Relaxed structures: amorphous SiO2/HfO2 with an oxide layer of 75% Nb and 25% Ti

Each slab has the added oxide between SiO2 below and HfO2 above. Learned potentials melted, quenched and relaxed it. DFT then relaxed only its middle, for up to 12 steps.

A slab (Hf24Nb6O115Si24Ti2), relaxed in r2SCAN:
171
Lattice="10.5 0 0 0 10.5 0 0 0 29" pbc="T T F"
O 7.251 0.693 5.033
O 4.544 0.043 5.117
O 0.292 7.362 5.064
O 9.718 9.804 5.149
O 1.915 9.595 5.189
O 3.735 7.748 5.258
O 5.562 2.706 5.507
O 0.119 4.393 5.482
Si 0.486 8.895 5.633
Si 3.477 9.357 5.639
Si 5.759 1.071 5.67
Si 8.717 0.44 5.765
O 9.642 1.796 5.763
O 4.323 5.068 5.763
Si 0.344 5.976 5.96
Si 3.5 6.407 6.22
Si 5.507 4.121 6.379
O 1.92 6.02 6.438
Si 10.071 3.192 6.476
O 6.832 5.11 6.51
O 9.479 6.137 6.89
O 8.721 3.647 7.241
O 8.28 10.356 7.236
O 5.866 0.78 7.266
O 0.529 8.757 7.268
O 3.595 9.379 7.267
Si 8.234 5.179 7.378
O 4.152 6.838 7.647
O 0.654 3.058 7.692
O 6.113 8.684 7.653
O 5.189 3.599 7.887
Si 6.819 10.139 7.92
Si 4.563 8.34 8.071
O 0.574 0.648 8.264
Si 0.458 9.596 8.64
Si 0.334 2.124 8.974
O 8.075 5.182 8.995
O 3.326 4.499 9.286
O 6.933 0.08 9.437
Si 4.783 3.79 9.437
O 1.799 9.051 9.361
O 9.375 2.624 9.553
O 4.286 8.484 9.662
O 9.818 9.169 9.713
Si 8.958 4.183 9.977
O 4.722 2.284 10.067
O 1.403 2.616 10.097
O 10.391 4.958 10.146
Nb 1.748 4.497 10.309
Si 2.811 8.374 10.386
O 5.648 4.667 10.537
O 2.473 6.819 10.805
O 7.566 8.526 10.921
Si 7.171 10.124 10.954
Si 9.166 8.969 11.226
O 8.086 4.06 11.327
O 8.629 0.032 11.599
Si 5.02 1.72 11.557
O 5.932 0.367 11.698
O 2.743 9.336 11.685
Si 6.56 4.245 11.86
O 2.256 4.524 11.975
O 3.605 1.333 12.231
O 5.899 2.834 12.331
O 9.941 8.183 12.36
Ti 2.948 6.279 12.702
O 4.507 7.34 12.729
Si 3.089 10.411 12.817
O 6.593 5.171 13.186
O 1.505 6.935 13.47
O 6.711 9.129 13.531
Si 5.221 8.451 13.665
O 4.285 9.79 13.709
O 1.799 0.178 13.768
O 3.266 5.028 14.036
O 8.534 6.612 14.154
Nb 10.285 7.318 14.281
Nb 6.886 0.337 14.524
Si 7.539 5.366 14.533
O 8.393 1.299 14.623
O 5.454 1.598 14.822
O 8.415 4.046 14.808
O 10.38 8.995 15.092
O 0.843 3.547 15.187
O 5.23 7.871 15.174
Nb 1.389 10.14 15.539
Nb 2.418 4.484 15.596
O 2.521 8.625 15.646
Hf 9.534 2.792 15.839
O 0.191 6.287 15.814
O 6.706 5.779 15.885
Si 4.403 1.761 16.024
O 3.728 3.22 15.97
O 3.147 0.727 16.127
O 0.155 0.938 16.186
O 6.777 10.205 16.198
O 3.238 6.105 16.324
Ti 3.996 7.893 16.417
O 5.101 1.538 17.523
O 9.807 3.89 17.493
O 8.6 1.66 17.618
O 7.373 3.954 17.604
O 1.813 4.461 17.742
O 4.426 9.336 17.719
Nb 6.705 5.629 17.818
O 4.974 6.963 17.843
O 1.456 9.751 17.791
Hf 10.473 5.832 17.941
O 8.516 6.497 17.947
O 1.655 7.006 18.043
Hf 7.016 0.451 18.11
O 4.948 4.535 18.108
O 8.628 9.637 18.123
O 1.54 1.688 18.189
Hf 3.201 0.529 18.305
Hf 10.292 0.564 18.327
Hf 3.308 5.786 18.448
Hf 8.563 3.301 19.239
O 6.875 1.97 19.495
Hf 5.217 3.136 19.492
Hf 1.49 3.209 19.458
O 6.713 7.18 19.486
Hf 8.491 8.149 19.461
Hf 5.019 8.346 19.463
Hf 1.515 8.416 19.474
O 3.515 2.051 19.592
O 10.276 7.269 19.555
O 10.141 2.046 19.703
O 10.355 4.619 19.803
O 6.594 9.783 19.751
O 6.881 4.558 19.922
O 3.329 7.276 19.852
O 3.216 9.82 19.922
O 10.435 9.807 19.939
O 3.161 4.504 19.985
O 1.539 3.404 21.562
O 5.038 3.402 21.56
O 8.536 3.404 21.563
O 1.54 8.655 21.559
O 5.037 8.651 21.561
O 8.536 8.654 21.558
O 1.539 0.681 21.755
O 5.038 0.678 21.756
O 8.537 0.68 21.754
O 1.537 5.929 21.753
O 5.038 5.926 21.755
O 8.537 5.929 21.755
Hf 3.286 4.813 22.044
Hf 6.786 4.813 22.046
Hf 10.287 4.815 22.046
Hf 3.287 10.064 22.046
Hf 6.787 10.063 22.046
Hf 10.287 10.066 22.042
Hf 1.539 2.149 23.146
Hf 5.038 2.148 23.144
Hf 8.538 2.149 23.146
Hf 1.539 7.399 23.142
Hf 5.038 7.397 23.144
Hf 8.538 7.399 23.142
O 3.288 3.44 23.517
O 6.785 3.44 23.518
O 10.287 3.443 23.519
O 3.287 8.69 23.518
O 6.788 8.69 23.517
O 10.287 8.692 23.512
O 3.288 0.999 23.573
O 6.788 0.999 23.572
O 10.288 1.001 23.57
O 3.287 6.249 23.569
O 6.788 6.249 23.571
O 10.288 6.252 23.57

A slab (Hf24Nb6O115Si24Ti2), relaxed in r2SCAN:
171
Lattice="10.5 0 0 0 10.5 0 0 0 30" pbc="T T F"
O 6.674 5.241 5.44
O 9.338 4.465 5.581
O 5.724 2.921 5.684
O 8.583 6.984 5.67
O 5.652 0.36 5.814
O 3.814 4.537 5.895
O 0.122 8.522 5.912
O 7.84 9.416 5.908
O 0.932 2.723 5.957
Si 5.435 4.437 6.139
Si 8.158 5.497 6.07
O 5.369 8.294 6.06
O 1.144 0.239 6.155
O 3.397 1.702 6.247
O 3.029 6.829 6.276
Si 9.041 8.372 6.326
Si 5.002 1.686 6.43
Si 0.051 3.935 6.535
Si 6.322 9.556 6.474
Si 1.845 1.586 6.657
O 1.177 5.092 6.757
O 2.973 9.179 6.801
Si 1.333 9.261 6.758
Si 2.759 5.348 6.858
Si 4.019 7.942 6.892
O 5.596 4.886 7.701
O 8.157 5.403 7.697
O 9.838 3.473 7.929
O 8.956 8.503 7.948
O 5.412 1.902 7.976
O 6.14 9.698 8.092
O 1.737 1.59 8.277
O 4.577 7.365 8.329
O 0.969 8.95 8.315
O 3.217 5.222 8.441
Si 8.679 4.283 8.748
Si 4.744 5.787 8.754
O 9.903 0.354 9.01
Si 9.995 9.21 8.96
O 7.448 3.324 9.206
Si 6.032 2.493 9.355
Si 0.713 1.197 9.505
Si 5.685 10.183 9.586
O 4.087 10.479 9.771
O 9.679 4.794 9.976
O 6.402 1.075 10.092
O 4.802 3.346 10.068
O 5.55 5.925 10.133
O 9.905 8.282 10.265
O 0.109 2.401 10.38
O 1.585 0.26 10.505
O 2.036 4.053 10.587
O 6.034 8.958 10.59
Si 0.378 3.938 10.776
Si 3.113 0.386 11.007
Si 3.5 3.464 11.105
Ti 6.09 7.288 11.241
O 3.311 1.912 11.557
O 7.851 7.143 11.671
Si 9.308 7.889 11.705
O 3.386 9.871 12.231
O 0.049 4.257 12.323
O 3.916 4.44 12.334
O 9.153 9.392 12.315
O 10.301 6.892 12.52
O 4.88 6.939 12.551
Si 4.574 5.541 13.346
Si 10.309 5.487 13.363
Si 3.393 9.497 13.79
Si 8.916 9.911 13.804
O 6.041 5.038 13.858
O 2.402 8.264 14.114
O 7.326 10.147 14.089
O 9.593 0.835 14.169
O 8.905 5.33 14.166
O 1.052 5.363 14.407
O 4.84 9.164 14.398
O 2.861 0.314 14.649
O 3.611 5.801 14.64
O 9.398 8.679 14.733
O 3.833 3.024 14.819
O 6.74 7.566 15.04
Nb 7.278 5.838 15.086
Ti 6.371 9.457 15.398
Hf 2.256 4.19 15.461
Nb 3.902 1.43 15.727
O 0.871 2.767 15.749
Nb 2.491 7.32 15.772
O 5.514 0.626 16.032
Nb 10.05 1.386 15.951
O 0.746 7.466 16.237
O 6.569 5.16 16.639
Nb 9.475 8.179 16.58
O 10.481 10.259 16.585
O 8.698 6.466 16.697
O 8.648 2.011 16.932
O 3.18 8.565 16.858
O 7.769 9.204 16.865
O 2.547 5.49 16.955
O 2.956 2.164 17.169
Hf 7.583 5.381 18.39
O 9.724 8.142 18.527
O 6.547 3.573 18.6
O 4.111 0.398 18.82
O 6.797 0.423 18.788
O 9.103 4.035 18.773
O 1.685 0.347 18.854
O 1.714 7.42 18.914
O 4.262 7.362 18.879
O 7.119 7.363 18.875
O 9.302 0.421 18.957
Hf 7.981 2.1 19.002
O 3.686 3.795 18.997
Hf 2.939 5.776 19.034
Nb 2.881 1.928 19.116
Hf 2.839 9.094 19.127
Hf 7.966 9.257 19.092
O 1.252 2.429 20.031
O 1.299 5.355 20.099
O 6.546 5.449 20.249
Hf 0.184 0.405 20.316
Hf 5.372 3.799 20.286
Hf 5.609 7.305 20.344
Hf 0.156 7.474 20.276
Hf 5.484 0.36 20.36
Hf 10.339 4.046 20.364
O 6.541 2.13 20.633
O 6.57 9.141 20.6
O 1.319 9.168 20.59
O 3.966 2.024 20.768
O 9.277 2.207 20.761
O 4.076 5.658 20.793
O 9.355 5.819 20.787
O 9.286 9.118 20.801
O 4.036 9.167 20.774
O 5.2 0.405 22.446
O 5.194 3.908 22.442
O 10.445 3.922 22.448
O 5.202 7.404 22.449
O 10.451 0.413 22.451
O 10.453 7.428 22.458
O 2.671 0.412 22.643
O 7.921 0.412 22.647
O 2.665 3.911 22.634
O 7.917 3.918 22.641
O 2.671 7.414 22.646
O 7.923 7.416 22.653
Hf 3.781 2.162 22.923
Hf 9.03 2.167 22.928
Hf 3.785 5.661 22.925
Hf 9.035 5.666 22.937
Hf 3.786 9.162 22.93
Hf 9.039 9.167 22.942
Hf 1.197 0.415 24.036
Hf 6.447 0.41 24.034
Hf 1.197 3.915 24.031
Hf 6.443 3.911 24.029
Hf 1.203 7.416 24.041
Hf 6.448 7.409 24.038
O 5.146 2.162 24.4
O 10.397 2.174 24.402
O 5.15 5.654 24.403
O 10.404 5.67 24.411
O 5.151 9.158 24.407
O 10.403 9.174 24.422
O 2.341 2.166 24.453
O 7.588 2.163 24.453
O 2.347 5.661 24.452
O 7.593 5.659 24.462
O 2.346 9.167 24.458
O 7.593 9.163 24.464

A slab (Hf24Nb6O115Si24Ti2), relaxed in r2SCAN:
171
Lattice="10.5 0 0 0 10.5 0 0 0 29" pbc="T T F"
O 9.456 5.36 5.013
O 6.75 5.894 5.035
O 4.896 7.964 5.009
O 4.37 0.25 5.31
O 0.571 7.324 5.31
O 1.628 4.806 5.396
O 2.514 9.02 5.411
O 4.18 5.397 5.467
Si 5.356 6.507 5.628
Si 0.357 5.767 5.749
Si 4.083 9.208 5.733
O 6.089 2.103 5.776
O 3.513 2.834 5.754
Si 8.049 5.33 5.84
O 0.042 10.028 5.763
Si 1.043 8.726 5.97
Si 4.574 1.642 6.128
Si 3.06 4.377 6.068
O 7.927 3.803 6.348
O 8.487 1.21 6.545
Si 7.349 2.369 6.757
Si 9.803 0.37 6.968
O 8.207 6.273 7.16
O 5.62 6.753 7.211
O 4.476 9.098 7.314
O 0.142 5.611 7.369
O 1.114 8.47 7.562
O 4.504 1.344 7.732
O 0.369 1.413 7.672
O 2.906 4.525 7.691
Si 4.758 7.742 8.148
O 9.441 9.755 8.096
O 6.78 2.412 8.293
Si 9.351 6.058 8.274
O 3.315 7.041 8.315
Si 0.017 8.71 8.72
Si 5.61 1.435 8.921
Si 2.834 5.62 8.878
O 9.588 7.431 9.046
Si 0.804 1.777 9.242
O 0.822 3.367 9.205
O 6.282 0.029 9.38
O 9.242 4.914 9.376
O 5.679 7.989 9.45
O 1.389 5.802 9.586
O 2.306 1.439 9.771
Si 0.273 4.662 9.901
O 3.864 5.219 10.045
O 0.718 9.033 10.121
O 4.839 1.968 10.239
O 10.261 1.327 10.422
Si 5.883 9.304 10.379
Si 3.374 1.873 10.946
O 4.432 9.534 11.01
O 0.109 4.639 11.471
Si 3.776 4.862 11.609
O 6.94 9.119 11.601
O 3.244 3.325 11.68
Si 0.755 8.719 11.724
Si 9.926 0.96 11.98
O 8.33 0.754 12.148
O 5.284 5.289 12.122
O 3.133 0.83 12.167
O 0.061 7.295 12.161
O 2.281 8.719 12.191
Si 3.529 9.745 12.333
O 8.415 5.744 12.394
O 0.091 10.041 12.385
O 2.745 5.696 12.542
Si 10.044 5.776 12.468
Si 7.497 10.022 12.85
O 10.36 2.145 13.043
O 6.402 3.106 13.006
Nb 6.854 4.875 13.062
O 6.368 0.301 13.735
O 4.232 9.423 13.709
O 0.163 5.071 13.812
O 8.364 9.182 13.93
Ti 2.091 5.471 14.234
O 8.384 3.838 14.415
Hf 6.972 2.092 14.662
Nb 10.287 3.081 14.736
O 6.472 5.608 14.732
O 8.635 1.122 15.109
O 3.706 5.092 15.131
O 1.605 3.791 15.159
O 1.567 6.917 15.182
O 0.124 9.221 15.483
Hf 5.006 9.955 15.466
O 0.633 1.54 15.654
O 5.512 1.436 15.813
O 9.388 6.112 15.762
Nb 8.631 9.782 15.831
O 4.643 7.928 15.93
O 3.036 10.421 15.905
Ti 5.013 6.273 16.067
O 6.905 9.452 16.149
Nb 7.944 4.988 16.285
Nb 1.34 10.452 16.429
O 6.869 3.336 16.458
O 9.588 3.436 16.537
Nb 0.245 7.351 16.52
Hf 2.871 3.948 16.831
O 6.575 6.189 17.073
O 9.003 8.096 17.189
O 9.127 0.271 17.546
O 3.959 2.614 17.563
O 4.005 5.455 17.551
O 1.226 8.879 17.712
O 5.136 0.057 17.811
Hf 5.815 2.05 17.86
O 0.801 6.259 17.865
O 1.197 0.907 18.134
O 1.382 3.65 18.123
O 8.478 5.222 18.147
Hf 10.085 2.257 18.177
O 7.999 2.2 18.722
Hf 8.383 7.363 19.05
O 5.913 3.784 19.131
O 4.617 7.682 19.133
O 7.053 8.831 19.263
Hf 4.763 5.749 19.392
Hf 0.911 5.04 19.534
Hf 4.887 9.595 19.505
Hf 1 9.896 19.52
Hf 8.201 10.495 19.47
O 9.92 3.563 19.709
Hf 7.852 4.119 19.692
O 9.645 8.845 19.658
O 2.956 10.247 19.875
O 6.323 0.737 20.028
O 10.032 0.858 20.035
O 2.82 5.717 20.049
O 6.766 6.075 20.038
O 9.817 6.182 20.107
O 1.17 4.779 21.686
O 4.676 4.779 21.688
O 8.17 4.776 21.689
O 1.169 10.028 21.686
O 4.679 10.028 21.687
O 8.17 10.027 21.69
O 1.169 2.052 21.878
O 4.672 2.053 21.88
O 8.169 2.051 21.886
O 1.171 7.303 21.878
O 4.674 7.303 21.881
O 8.172 7.302 21.884
Hf 2.921 0.939 22.169
Hf 6.42 0.936 22.175
Hf 9.919 0.937 22.172
Hf 2.922 6.189 22.17
Hf 6.423 6.186 22.174
Hf 9.92 6.188 22.171
Hf 1.171 3.523 23.268
Hf 4.671 3.523 23.27
Hf 8.17 3.522 23.273
Hf 1.173 8.773 23.268
Hf 4.675 8.773 23.27
Hf 8.173 8.772 23.273
O 2.92 4.815 23.64
O 6.42 4.813 23.647
O 9.919 4.815 23.644
O 2.922 10.065 23.638
O 6.422 10.063 23.648
O 9.921 10.065 23.645
O 2.919 2.375 23.694
O 6.418 2.372 23.7
O 9.921 2.374 23.697
O 2.922 7.625 23.695
O 6.423 7.622 23.699
O 9.924 7.624 23.696

A slab (Hf24Nb6O115Si24Ti2), relaxed in r2SCAN:
171
Lattice="10.5 0 0 0 10.5 0 0 0 29" pbc="T T F"
O 3.771 7.743 5.02
O 9.585 5.311 5.124
O 9.465 2.635 5.247
O 9.933 0.17 5.299
O 1.26 6.575 5.298
O 5.697 9.625 5.301
O 1.648 9.165 5.398
O 7.476 1.032 5.661
Si 2.315 7.725 5.717
O 9.752 8.157 5.677
O 6.062 6.858 5.792
Si 5.131 8.196 5.807
Si 10.224 6.617 5.862
Si 9.016 1.282 6.015
O 4.958 1.707 5.998
Si 0.182 9.459 6.014
Si 6.038 0.501 6.124
Si 9.757 3.975 6.052
O 5.662 4.224 6.366
O 0.708 3.971 6.769
Si 4.71 3.021 6.936
O 3.136 3.356 6.964
Si 5.891 5.716 6.966
O 8.655 4.036 7.241
O 2.402 7.455 7.327
O 9.818 6.382 7.434
O 4.741 8.423 7.378
O 9.345 1.273 7.635
O 0.458 9.829 7.59
O 6.136 0.165 7.684
Si 1.774 3.389 7.834
O 4.539 5.926 7.857
O 7.151 5.95 7.955
Si 8.667 5.42 8.075
Si 3.788 7.325 8.134
O 1.317 1.88 8.265
Si 0.189 0.711 8.424
O 5.104 2.772 8.48
O 1.716 4.27 9.183
Si 6.382 10.489 9.269
O 8.937 5.288 9.651
O 3.797 7.546 9.716
O 7.678 9.601 9.684
O 5.084 9.77 9.936
O 0.111 0.383 10.011
Si 5.283 2.434 10.002
O 6.534 1.414 10.051
O 3.925 1.719 10.517
Si 1.513 4.838 10.694
O 0.616 6.194 10.704
Si 4.834 8.353 10.668
O 5.423 3.804 10.829
Si 9.499 6.171 10.893
O 6.319 7.745 10.941
O 8.965 7.691 10.943
Si 7.676 8.652 11.019
O 3.021 5.163 11.16
O 1.699 9.186 11.326
Si 0.849 0.076 11.425
O 0.695 3.842 11.717
Si 4.285 4.42 11.825
O 1.833 1.263 11.926
Si 3.388 1.684 12.042
O 4.091 8.419 12.09
O 9.009 5.397 12.239
O 7.676 9.562 12.387
Si 2.552 8.561 12.546
O 9.07 2.041 12.562
O 5.154 5.51 12.615
O 10.318 10.302 12.632
O 3.634 3.173 12.656
O 4.264 0.653 12.919
Nb 9.676 3.694 12.916
O 2.033 7.192 13.29
Nb 8.738 0.092 13.619
O 7.398 3.969 13.945
O 2.566 9.509 13.886
Nb 6.11 5.563 14.251
O 6.055 7.396 14.351
O 10.252 3.7 14.658
Nb 4.307 10.388 14.683
O 7.978 1.461 14.756
O 5.474 2.096 14.778
Si 6.986 2.69 14.931
O 4.78 4.712 15.084
O 9.148 9.634 15.077
Nb 2.254 7.682 15.155
O 5.984 9.906 15.252
O 2.397 3.199 15.426
O 3.913 8.568 15.643
O 0.678 8.324 15.818
O 3.506 0.848 16.027
Hf 4.215 2.991 16.1
O 2.663 6.207 16.126
O 0.173 0.999 16.183
O 6.791 6.092 16.248
Hf 0.744 2.926 16.314
Hf 5.895 8.064 16.32
O 6.938 3.373 16.411
Ti 10.42 9.824 16.748
Ti 7.433 4.852 17.453
O 7.324 8.866 17.526
O 9.176 4.005 17.712
O 4.42 4.283 17.653
O 1.66 9.74 17.704
O 1.196 4.449 17.79
O 4.745 7.124 17.831
O 4.965 1.813 17.907
O 1.885 2.044 17.855
O 4.879 9.722 17.908
O 8.309 1.299 18.024
O 8.571 6.41 18.111
Hf 3.199 0.468 18.23
Hf 3.169 5.847 18.153
O 1.291 6.886 18.222
Hf 6.6 0.379 18.305
O 9.914 9.234 18.511
Nb 10.265 5.659 18.602
O 6.8 4.208 19.042
Hf 8.188 8.18 19.337
Hf 8.525 2.722 19.365
Hf 4.914 3.23 19.421
Hf 1.337 8.52 19.398
Hf 1.522 3.136 19.527
Hf 4.893 8.359 19.508
O 3.137 4.408 19.713
O 3.101 9.604 19.744
O 6.725 9.648 19.838
O 3.245 1.825 19.917
O 6.617 1.834 19.913
O 10.286 1.908 19.913
O 3.186 7.099 19.878
O 6.574 7.097 19.936
O 10.304 4.499 19.996
O 10.099 7.179 19.977
O 1.413 3.004 21.581
O 4.919 3.003 21.575
O 8.418 3.004 21.578
O 1.419 8.255 21.591
O 4.92 8.255 21.592
O 8.422 8.258 21.593
O 1.418 0.477 21.779
O 4.918 0.476 21.778
O 8.418 0.476 21.786
O 1.42 5.729 21.779
O 4.92 5.729 21.775
O 8.419 5.731 21.78
Hf 3.168 1.593 22.062
Hf 6.668 1.592 22.063
Hf 10.167 1.595 22.067
Hf 3.17 6.846 22.072
Hf 6.669 6.847 22.072
Hf 10.17 6.847 22.073
Hf 1.418 4.257 23.166
Hf 4.918 4.256 23.16
Hf 8.417 4.256 23.164
Hf 1.418 9.511 23.174
Hf 4.918 9.51 23.175
Hf 8.418 9.508 23.178
O 3.169 2.964 23.531
O 6.667 2.962 23.532
O 10.165 2.964 23.539
O 3.168 8.217 23.546
O 6.67 8.214 23.547
O 10.171 8.216 23.549
O 3.168 0.16 23.596
O 6.665 0.157 23.599
O 10.169 0.159 23.6
O 3.17 5.405 23.593
O 6.666 5.403 23.593
O 10.168 5.404 23.593

A slab (Hf24Nb6O115Si24Ti2), relaxed in r2SCAN:
171
Lattice="10.5 0 0 0 10.5 0 0 0 30" pbc="T T F"
O 0.125 0.099 5.429
O 0.422 7.996 5.487
O 2.744 9.601 5.636
O 8.546 9.056 5.733
O 8.246 1.367 5.853
Si 1.164 9.407 5.895
O 7.656 3.997 6.038
O 8.871 6.288 5.996
Si 9.131 0.048 6.136
Si 9.46 7.758 6.216
O 4.395 0.877 6.586
O 6.388 6.367 6.573
O 4.925 8.612 6.651
Si 7.792 2.586 6.843
Si 7.702 5.45 6.772
Si 3.871 9.848 6.821
O 3.899 6.18 7.293
Si 5.206 7.167 7.334
O 3.931 3.467 7.397
O 6.352 2.299 7.497
O 1.158 9.436 7.506
Si 4.771 2.083 7.629
O 9.299 10.493 7.765
O 9.624 7.905 7.852
O 8.867 2.793 8.054
Si 3.706 4.853 8.229
Si 10.282 9.322 8.313
O 7.91 5.144 8.378
O 3.472 9.816 8.409
O 2.251 5.004 8.928
O 5.641 7.363 8.899
O 4.45 1.598 9.142
Si 8.786 3.986 9.165
O 4.799 4.967 9.439
O 10.332 4.261 9.531
Si 3.683 0.293 9.764
O 0.072 9.111 9.846
Si 1.249 4.737 10.149
Si 5.369 6.336 10.116
O 7.979 3.753 10.529
O 4.498 9.789 10.742
O 2.51 0.908 10.847
O 6.66 6.023 11.012
O 0.963 6.111 10.965
O 4.276 7.096 11.027
O 1.971 3.748 11.204
Si 0.643 8.969 11.318
O 2.234 8.654 11.404
Si 7.731 4.968 11.582
Si 3.852 8.544 11.579
O 9.08 5.744 11.899
O 0.302 10.426 11.914
O 4.86 3.752 12.118
Si 1.592 0.835 12.234
Si 10.492 6.37 12.238
O 10.341 7.979 12.294
Ti 3.151 4.042 12.614
O 0.846 2.097 12.984
O 7.322 4.291 12.96
O 4.426 8.703 13.091
O 3.082 5.751 13.155
Si 5.924 3.6 13.343
O 2.257 0.054 13.519
O 6.158 2.016 13.537
O 8.781 1.54 13.594
O 0.581 5.827 13.643
O 6.9 10.044 13.982
Si 7.326 1.09 14.167
Si 10.236 1.96 14.186
O 3.151 3.242 14.246
Si 2.031 6.201 14.323
O 2.077 7.824 14.409
O 5.438 4.467 14.617
O 6.47 7.231 14.611
Nb 5.508 8.802 14.625
Nb 1.352 9.48 14.874
O 10.233 3.357 14.998
O 0.059 0.751 15.305
O 10.231 8.53 15.44
O 2.41 5.458 15.689
O 7.335 1.408 15.765
Ti 6.376 5.782 15.846
O 7.744 4.401 15.928
O 4.36 8.192 15.93
Nb 3.734 3.929 15.977
O 5.219 10.434 16.145
O 2.283 9.847 16.326
O 10.006 6.008 16.394
O 5.099 2.608 16.522
Nb 9.43 4.219 16.504
Si 5.971 1.28 16.661
O 4.917 5.456 16.747
O 2.51 2.944 16.895
O 7.594 6.741 17.098
Nb 9.591 7.806 17.087
O 8.327 9.686 17.067
Nb 9.756 0.512 17.236
O 9.144 2.464 17.332
Hf 3.914 9.402 17.532
O 0.121 9.459 17.78
O 6.464 1.081 18.225
O 0.719 1.238 18.435
O 0.399 7.157 18.424
O 5.618 8.771 18.519
O 3.66 0.763 18.599
O 8.923 4.53 18.642
O 1.042 4.349 18.703
O 3.228 7.833 18.696
O 3.538 4.443 18.842
O 6.444 4.365 18.82
Hf 2.244 2.596 18.913
O 8.581 7.963 18.978
O 8.786 0.792 19.065
Hf 7.655 2.728 19.082
Hf 2.187 6.07 19.098
Hf 7.561 6.078 19.084
Hf 7.452 9.701 19.139
O 5.978 6.377 20.244
Hf 4.783 0.881 20.323
Hf 4.94 4.389 20.253
Hf 10.258 4.38 20.33
Hf 4.653 8.019 20.283
Hf 10.395 0.744 20.39
O 6.064 2.536 20.394
Hf 10.225 7.952 20.354
O 0.861 9.553 20.467
O 0.867 2.595 20.553
O 0.893 6.148 20.641
O 6.166 9.896 20.619
O 3.532 2.618 20.666
O 8.777 2.832 20.719
O 8.798 6.071 20.736
O 3.522 6.198 20.731
O 8.825 9.595 20.809
O 3.619 9.675 20.822
O 4.686 0.91 22.42
O 9.938 0.912 22.432
O 4.686 4.417 22.425
O 9.937 4.414 22.433
O 4.685 7.91 22.422
O 9.938 7.909 22.432
O 2.159 0.91 22.618
O 7.41 0.911 22.622
O 2.156 4.414 22.613
O 7.411 4.412 22.622
O 2.156 7.908 22.619
O 7.41 7.912 22.625
Hf 3.275 2.663 22.9
Hf 8.528 2.661 22.913
Hf 3.276 6.162 22.905
Hf 8.528 6.163 22.916
Hf 3.274 9.659 22.902
Hf 8.526 9.662 22.914
Hf 0.693 0.91 24.013
Hf 5.936 0.91 24.007
Hf 0.694 4.411 24.014
Hf 5.94 4.412 24.01
Hf 0.691 7.909 24.017
Hf 5.935 7.911 24.011
O 1.84 2.664 24.43
O 4.643 2.662 24.374
O 7.084 2.661 24.434
O 9.898 2.661 24.387
O 1.84 6.157 24.436
O 4.642 6.17 24.384
O 7.084 6.16 24.438
O 9.895 6.167 24.393
O 1.841 9.658 24.435
O 4.643 9.663 24.375
O 7.085 9.662 24.438
O 9.899 9.663 24.386
